Relaxed surfaces of Cu2MgSiS2Se2 (Pmn21)

Miller indices refer to the conventional cell with roughly a = 7.7 Å, b = 6.6 Å, c = 6.3 Å. A slab's termination, or an adsorbate's site, needn't be the most stable one. Unless it was free, the lattice is the bulk crystal's, which may come from another functional.

A (010) slab (8 Cu, 4 Mg, 8 S, 8 Se and 4 Si atoms), relaxed in r2SCAN+rVV10:
32
Lattice="6.3124 0 0 0 7.7307 0 0 0 25.2987" pbc="T T F"
Se 5.528 1.822 7.051
Se 5.528 5.909 7.051
Cu 3.309 1.897 7.832
Cu 3.309 5.834 7.832
S 2.156 0 8.014
Si 6.281 0 8.177
Mg 6.256 3.865 8.423
S 2.443 3.865 8.487
S 5.65 0 10.246
Mg 3.181 0 10.28
Si 3.131 3.865 10.532
S 5.277 3.865 10.66
Cu 6.22 1.907 11.35
Cu 6.22 5.823 11.35
Se 2.305 2.039 11.611
Se 2.305 5.692 11.611
Se 5.461 1.826 13.688
Se 5.461 5.904 13.688
Cu 3.064 1.958 13.949
Cu 3.064 5.773 13.949
S 2.121 0 14.639
Si 6.287 0 14.767
Mg 0.024 3.865 15.019
S 2.494 3.865 15.053
S 5.6 0 16.812
Mg 3.1 0 16.876
Si 3.125 3.865 17.122
S 5.312 3.865 17.284
Cu 0.153 1.969 17.466
Cu 0.153 5.762 17.466
Se 2.372 2.043 18.248
Se 2.372 5.687 18.248

A (120) slab (16 Cu, 8 Mg, 16 S, 16 Se and 8 Si atoms), relaxed in r2SCAN+rVV10:
64
Lattice="6.3124 0 0 0 16.7897 0 0 0 27.3545" pbc="T T F"
Se 5.473 16.207 7.102
S 2.568 2.002 7.471
Cu 3.228 16.677 7.798
Mg 0.343 1.39 8.128
Se 5.499 12.841 8.518
S 2.133 14.931 8.647
Si 6.253 14.947 8.822
Cu 3.281 13.126 9.257
Si 3.142 2.816 9.367
S 5.313 2.822 9.504
Se 2.43 4.933 9.539
Cu 0.225 4.561 10.12
Se 5.491 9.159 10.083
Mg 6.24 11.545 10.6
S 2.423 11.583 10.643
S 5.656 15.842 10.706
Mg 3.18 15.852 10.722
Cu 3.271 9.503 10.783
Cu 6.238 1.279 10.94
Se 2.329 1.473 11.073
Se 5.389 5.906 11.662
S 2.11 7.859 11.72
Cu 2.948 5.702 11.763
Si 6.27 8.004 11.872
Si 3.122 12.401 12.513
Cu 6.21 14.537 12.486
S 5.267 12.466 12.634
Se 2.297 14.508 12.752
Se 5.456 2.081 13.127
Cu 3.052 2.261 13.28
S 2.457 4.437 13.585
Mg 6.311 4.508 13.591
Mg 3.155 8.722 13.763
S 5.614 8.793 13.769
Cu 6.209 10.969 14.075
Se 2.3 11.15 14.227
Se 5.453 15.512 14.603
S 2.11 0.764 14.72
Si 6.279 0.829 14.842
Cu 3.053 15.483 14.869
Si 3.114 5.226 15.483
S 5.267 5.371 15.634
Cu 6.104 7.528 15.592
Se 2.232 7.324 15.693
Se 5.485 11.757 16.281
Cu 3.082 11.951 16.415
Cu 0.115 3.727 16.572
Mg 0.024 14.168 16.632
S 2.5 14.178 16.648
S 5.579 1.648 16.712
Mg 3.084 1.685 16.755
Cu 3.381 8.669 17.234
Se 2.335 4.071 17.271
Se 5.586 8.297 17.815
S 2.157 10.408 17.85
Si 6.298 10.415 17.987
Cu 0.125 0.104 18.098
Si 3.097 15.073 18.532
S 5.289 15.089 18.707
Se 2.342 0.389 18.836
Mg 3.499 11.84 19.226
Cu 0.072 13.343 19.557
S 5.725 11.228 19.883
Se 2.316 13.813 20.252

A (110) slab (12 Cu, 6 Mg, 12 S, 12 Se and 6 Si atoms), relaxed in r2SCAN+rVV10:
48
Lattice="6.3124 0 0 0 10.1293 0 0 0 28.2097" pbc="T T F"
S 2.568 0.312 7.053
Se 5.454 7.869 7.476
Mg 0.338 10.055 7.838
Cu 3.209 8.515 8.004
Se 2.437 3.728 8.145
Si 3.141 1.651 8.621
S 5.312 1.691 8.744
Cu 0.241 3.518 8.828
S 2.113 7.155 9.381
Si 6.264 7.265 9.505
Cu 2.957 5.107 10.043
Se 5.399 5.218 9.96
Cu 6.246 0.697 10.589
Se 2.333 0.904 10.657
S 5.637 8.646 11.044
Mg 3.168 8.615 11.058
Mg 0.013 4.481 12.232
S 2.462 4.465 12.171
Se 5.456 2.064 12.477
Cu 3.058 2.296 12.543
Cu 6.208 7.862 13.105
Se 2.294 7.888 13.366
Si 3.127 5.798 13.717
S 5.269 5.928 13.873
S 2.113 1.251 14.337
Si 6.283 1.381 14.492
Se 5.45 9.42 14.844
Cu 3.052 9.447 15.105
Cu 6.214 4.883 15.667
Se 2.3 5.115 15.733
Mg 3.169 2.698 15.978
S 5.618 2.714 16.039
Mg 0.011 8.694 17.151
S 2.481 8.663 17.166
Se 5.489 6.275 17.552
Cu 3.09 6.482 17.621
Se 2.243 1.961 18.25
Cu 6.113 2.072 18.166
Si 3.108 10.043 18.705
S 5.269 0.024 18.829
Cu 3.397 3.661 19.381
S 2.156 5.488 19.466
Si 6.297 5.528 19.589
Se 5.593 3.452 20.065
Cu 0.053 8.794 20.205
Mg 3.494 7.253 20.371
Se 2.298 9.439 20.734
S 5.725 6.867 21.157

A (100) slab (8 Cu, 4 Mg, 8 S, 8 Se and 4 Si atoms), relaxed in r2SCAN+rVV10:
32
Lattice="6.3124 0 0 0 6.5451 0 0 0 29.7557" pbc="T T F"
Se 2.327 5.262 7.023
Cu 2.619 0.752 7.905
Si 3.232 4.516 8.898
S 5.352 4.737 8.877
S 2.561 2.433 9.195
Mg 0.193 2.772 9.543
Se 2.364 5.47 10.835
Cu 6.269 5.245 10.906
Cu 3.117 1.235 11.059
Se 5.525 1.053 11.151
Mg 3.23 4.189 12.879
S 5.693 4.2 12.887
S 2.178 1.991 12.999
Si 0.03 2.15 12.983
Se 5.514 1.072 14.805
Cu 6.269 5.284 14.81
Cu 3.113 1.261 14.945
Se 2.358 5.473 14.951
Si 3.187 4.395 16.773
S 5.334 4.554 16.757
S 2.537 2.346 16.868
Mg 0.073 2.356 16.876
Se 2.369 5.492 18.604
Cu 6.273 5.31 18.696
Se 5.52 1.075 18.921
Cu 3.113 1.3 18.85
Mg 3.349 3.773 20.212
S 5.717 4.112 20.561
S 2.196 1.808 20.878
Si 0.076 2.029 20.858
Cu 5.775 5.793 21.851
Se 5.483 1.283 22.733

A (010) slab (12 Cu, 6 Mg, 12 S, 12 Se and 6 Si atoms), relaxed in r2SCAN+rVV10 with the first 16 atoms held:
48
Lattice="6.3124 0 0 0 7.7307 0 0 0 31.8438" pbc="T T F"
Se 5.496 1.818 13.705
Se 5.496 5.913 13.705
Cu 3.099 1.946 13.923
Cu 3.099 5.785 13.923
S 2.157 0 14.646
Si 0.011 0 14.802
Mg 0.049 3.865 15.004
S 2.503 3.865 15.004
Mg 3.205 0 16.84
S 5.659 0 16.84
Si 3.168 3.865 17.042
S 5.313 3.865 17.198
Cu 6.255 1.92 17.92
Cu 6.255 5.811 17.92
Se 2.34 2.047 18.139
Se 2.34 5.684 18.139
Se 5.55 1.823 7.055
Se 5.55 5.908 7.055
Cu 3.329 1.897 7.827
Cu 3.329 5.833 7.827
S 2.178 0 8.008
Si 6.304 0 8.181
Mg 6.279 3.865 8.428
S 2.468 3.865 8.485
Mg 3.21 0 10.267
S 5.678 0 10.251
Si 3.165 3.865 10.527
S 5.31 3.865 10.671
Cu 6.248 1.903 11.365
Cu 6.248 5.827 11.365
Se 2.335 2.037 11.599
Se 2.335 5.694 11.599
Se 5.491 1.828 20.244
Se 5.491 5.902 20.244
Cu 3.092 1.962 20.479
Cu 3.092 5.769 20.479
S 2.154 0 21.173
Si 0.009 0 21.316
Mg 0.054 3.865 21.577
S 2.521 3.865 21.593
Mg 3.122 0 23.416
S 5.625 0 23.359
Si 3.147 3.865 23.663
S 5.334 3.865 23.836
Cu 0.173 1.968 24.017
Cu 0.173 5.763 24.017
Se 2.394 2.043 24.789
Se 2.394 5.688 24.789
